Relaxed structures: Pm-3m LaSn3(111) on Fm-3m Co2FeGa(111)

1 cell of LaSn3(111) on 3 of Co2FeGa(111), with [1-10] along [1-21]; the film is strained by +2.4% and +2.4% in the plane and −1.7% along its normal. The learned potential PET-MAD placed the film on the substrate, for up to three pairs of terminations. DFT then relaxed up to 6 Å on each side of the interface, with the rest of the substrate held and the rest of the film rigid, and the same atoms of each slab alone.

The interface (24 Co, 12 Fe, 12 Ga, 5 La and 15 Sn atoms), relaxed in r2SCAN+rVV10:
68
Lattice="0 6.9235 0 -5.9959 -3.4617 0 0 0 38.4" pbc="T T F"
Ga -3.997 -2.308 6.728
Ga -1.999 1.154 6.728
Ga 0 4.616 6.728
Co -1.999 -1.154 7.544
Co -3.997 2.308 7.544
Co 0 2.308 7.544
Fe -3.997 0 8.36
Fe 0 0 8.36
Fe -1.999 3.462 8.36
Co -3.997 -2.308 9.176
Co -1.999 1.154 9.176
Co 0 4.616 9.176
Ga -1.999 -1.154 9.992
Ga -3.997 2.308 9.992
Ga 0 2.308 9.992
Co -3.997 0 10.808
Co 0 0 10.808
Co -1.999 3.462 10.808
Fe -3.997 -2.308 11.624
Fe -1.999 1.154 11.624
Fe 0 4.616 11.624
Co -1.999 -1.154 12.44
Co -3.997 2.308 12.44
Co 0 2.308 12.44
Ga -3.997 0 13.255
Ga 0 0 13.255
Ga -1.999 3.462 13.255
Co -3.998 -2.308 14.093
Co -5.995 1.155 14.075
Co -2.001 1.156 14.072
Fe -1.997 -1.153 14.896
Fe -3.997 2.311 14.9
Fe -0.001 2.309 14.892
Co -5.987 -3.456 15.721
Co -3.994 -0.01 15.708
Co -2.004 3.471 15.721
Ga -5.99 1.159 16.483
Ga -2.002 1.161 16.475
Ga -3.994 4.602 16.547
Co -1.982 -1.145 17.384
Co -0.008 2.319 17.363
Co -3.998 2.281 17.471
Fe -3.992 -0.044 18.126
Fe -5.96 -3.434 18.157
Fe -2.03 3.489 18.162
Co -2.055 1.161 18.833
Co -5.912 1.172 18.852
Co -3.991 4.607 19.005
Sn -0.275 2.421 20.047
Sn -1.702 5.883 20.085
La -3.913 1.617 20.8
Sn -4.037 -2.049 21.54
Sn -1.816 1.569 23.652
Sn -4.593 -0.057 23.808
La -1.625 5.041 23.818
Sn -4.576 3.073 23.878
La -5.686 -1.922 26.451
Sn -2.688 -0.191 26.451
Sn -5.686 1.54 26.451
Sn -2.688 3.271 26.451
La -3.691 1.538 29.097
Sn -3.784 -1.921 29.162
Sn -0.64 -0.105 29.162
Sn -0.646 3.195 29.16
La -1.692 5.006 31.66
Sn -4.804 -0.391 31.839
Sn -1.448 1.545 31.844
Sn -4.808 3.489 31.841

The slab of Fm-3m Co2FeGa(111) alone (24 Co, 12 Fe and 12 Ga atoms), relaxed in r2SCAN+rVV10:
48
Lattice="0 6.9235 0 -5.9959 -3.4617 0 0 0 25.6" pbc="T T F"
Ga -3.997 -2.308 6.681
Ga -1.999 1.154 6.681
Ga 0 4.616 6.681
Co -1.999 -1.154 7.496
Co -3.997 2.308 7.496
Co 0 2.308 7.496
Fe -3.997 0 8.312
Fe 0 0 8.312
Fe -1.999 3.462 8.312
Co -3.997 -2.308 9.128
Co -1.999 1.154 9.128
Co 0 4.616 9.128
Ga -1.999 -1.154 9.944
Ga -3.997 2.308 9.944
Ga 0 2.308 9.944
Co -3.997 0 10.76
Co 0 0 10.76
Co -1.999 3.462 10.76
Fe -3.997 -2.308 11.576
Fe -1.999 1.154 11.576
Fe 0 4.616 11.576
Co -1.999 -1.154 12.392
Co -3.997 2.308 12.392
Co 0 2.308 12.392
Ga -3.997 0 13.208
Ga 0 0 13.208
Ga -1.999 3.462 13.208
Co -3.999 -2.307 14.038
Co -2.001 1.155 14.038
Co -0.002 4.617 14.038
Fe -2.001 -1.153 14.856
Fe -3.999 2.309 14.856
Fe -0.002 2.309 14.856
Co -4 0.001 15.659
Co -0.003 0.002 15.659
Co -2.001 3.463 15.659
Ga -4.001 -2.306 16.466
Ga -2.002 1.156 16.466
Ga -0.004 4.618 16.466
Co -2.003 -1.151 17.428
Co -4.002 2.311 17.428
Co -0.005 2.311 17.428
Fe -4.002 0.003 18.031
Fe -0.005 0.003 18.031
Fe -2.004 3.465 18.031
Co -4.002 -2.305 18.867
Co -2.003 1.156 18.867
Co -0.005 4.618 18.867

The strained slab of Pm-3m LaSn3(111) alone (5 La and 15 Sn atoms), relaxed in r2SCAN+rVV10:
20
Lattice="0 6.9235 0 -5.9959 -3.4617 0 0 0 24" pbc="T T F"
Sn -4.418 -1.733 6.582
Sn -1.048 0.224 6.597
Sn -1.055 3.25 6.582
La -4.181 1.717 6.751
Sn -5.184 -0.02 9.282
Sn -2.139 1.739 9.27
Sn -5.182 3.496 9.271
La -2.172 5.196 9.281
Sn -3.162 0.019 11.995
La -0.165 1.75 11.995
Sn -3.162 3.481 11.995
Sn -0.165 5.211 11.995
La -4.165 1.748 14.641
Sn -4.259 -1.712 14.706
Sn -1.114 0.105 14.706
Sn -1.121 3.405 14.704
La -2.166 5.216 17.204
Sn -5.279 -0.181 17.383
Sn -1.923 1.755 17.388
Sn -5.283 3.699 17.385

The interface (24 Co, 12 Fe, 12 Ga, 5 La and 15 Sn atoms), relaxed in r2SCAN+rVV10:
68
Lattice="0 6.9235 0 -5.9959 -3.4617 0 0 0 38.4" pbc="T T F"
Co -3.997 -2.308 6.533
Co -1.999 1.154 6.533
Co 0 4.616 6.533
Fe -1.999 -1.154 7.349
Fe -3.997 2.308 7.349
Fe 0 2.308 7.349
Co -3.997 0 8.165
Co 0 0 8.165
Co -1.999 3.462 8.165
Ga -3.997 -2.308 8.981
Ga -1.999 1.154 8.981
Ga 0 4.616 8.981
Co -1.999 -1.154 9.797
Co -3.997 2.308 9.797
Co 0 2.308 9.797
Fe -3.997 0 10.613
Fe 0 0 10.613
Fe -1.999 3.462 10.613
Co -3.997 -2.308 11.429
Co -1.999 1.154 11.429
Co 0 4.616 11.429
Ga -1.999 -1.154 12.245
Ga -3.997 2.308 12.245
Ga 0 2.308 12.245
Co -3.997 0 13.061
Co 0 0 13.061
Co -1.999 3.462 13.061
Fe -5.993 1.155 13.868
Fe -2 1.153 13.868
Fe -3.995 4.612 13.868
Co -5.993 -1.155 14.701
Co -3.994 2.306 14.717
Co -1.997 5.768 14.707
Ga -3.995 0.001 15.513
Ga -5.991 3.459 15.511
Ga -1.998 3.458 15.511
Co -5.994 1.154 16.298
Co -1.997 1.151 16.296
Co -3.994 4.612 16.298
Fe -5.992 -1.155 17.14
Fe -3.995 2.304 17.216
Fe -1.996 5.768 17.162
Co -4.013 -0.024 17.996
Co -0.008 0.025 17.984
Co -1.966 3.458 17.987
Ga -2.043 1.146 18.634
Ga -5.978 1.21 18.638
Ga -3.959 4.569 18.638
Sn -0.724 0.623 20.847
Sn -4.192 -0.977 20.867
La -3.989 2.29 20.851
Sn -1.058 3.742 20.855
La -1.987 5.772 23.557
Sn -4.934 0.699 23.701
Sn -2.116 2.293 23.694
Sn -4.898 3.937 23.691
La -5.975 -1.147 26.326
Sn -2.977 0.583 26.326
Sn -5.975 2.314 26.326
Sn -2.977 4.045 26.326
Sn -4.074 -1.147 29.037
Sn -0.929 0.669 29.038
La -3.98 2.313 28.973
Sn -0.935 3.969 29.035
La -1.981 -1.143 31.535
Sn -5.097 -2.659 31.717
Sn -5.094 0.383 31.715
Sn -1.738 2.32 31.72

The slab of Fm-3m Co2FeGa(111) alone (24 Co, 12 Fe and 12 Ga atoms), relaxed in r2SCAN+rVV10:
48
Lattice="0 6.9235 0 -5.9959 -3.4617 0 0 0 25.6" pbc="T T F"
Co -3.997 -2.308 6.681
Co -1.999 1.154 6.681
Co 0 4.616 6.681
Fe -1.999 -1.154 7.496
Fe -3.997 2.308 7.496
Fe 0 2.308 7.496
Co -3.997 0 8.312
Co 0 0 8.312
Co -1.999 3.462 8.312
Ga -3.997 -2.308 9.128
Ga -1.999 1.154 9.128
Ga 0 4.616 9.128
Co -1.999 -1.154 9.944
Co -3.997 2.308 9.944
Co 0 2.308 9.944
Fe -3.997 0 10.76
Fe 0 0 10.76
Fe -1.999 3.462 10.76
Co -3.997 -2.308 11.576
Co -1.999 1.154 11.576
Co 0 4.616 11.576
Ga -1.999 -1.154 12.392
Ga -3.997 2.308 12.392
Ga 0 2.308 12.392
Co -3.997 0 13.208
Co 0 0 13.208
Co -1.999 3.462 13.208
Fe -3.997 -2.308 14.024
Fe -1.998 1.154 14.024
Fe 0 4.616 14.024
Co -5.995 -1.155 14.858
Co -3.996 2.307 14.858
Co -1.997 5.769 14.858
Ga -3.997 0 15.65
Ga 0 0 15.65
Ga -1.999 3.462 15.65
Co -3.999 -2.307 16.445
Co -2 1.155 16.445
Co -0.001 4.616 16.445
Fe -1.999 -1.154 17.353
Fe -3.998 2.308 17.353
Fe -0.001 2.308 17.353
Co -3.999 0.001 18.084
Co -0.001 0.001 18.084
Co -2 3.463 18.084
Ga -4.002 -2.305 18.853
Ga -2.003 1.156 18.853
Ga -0.004 4.618 18.853
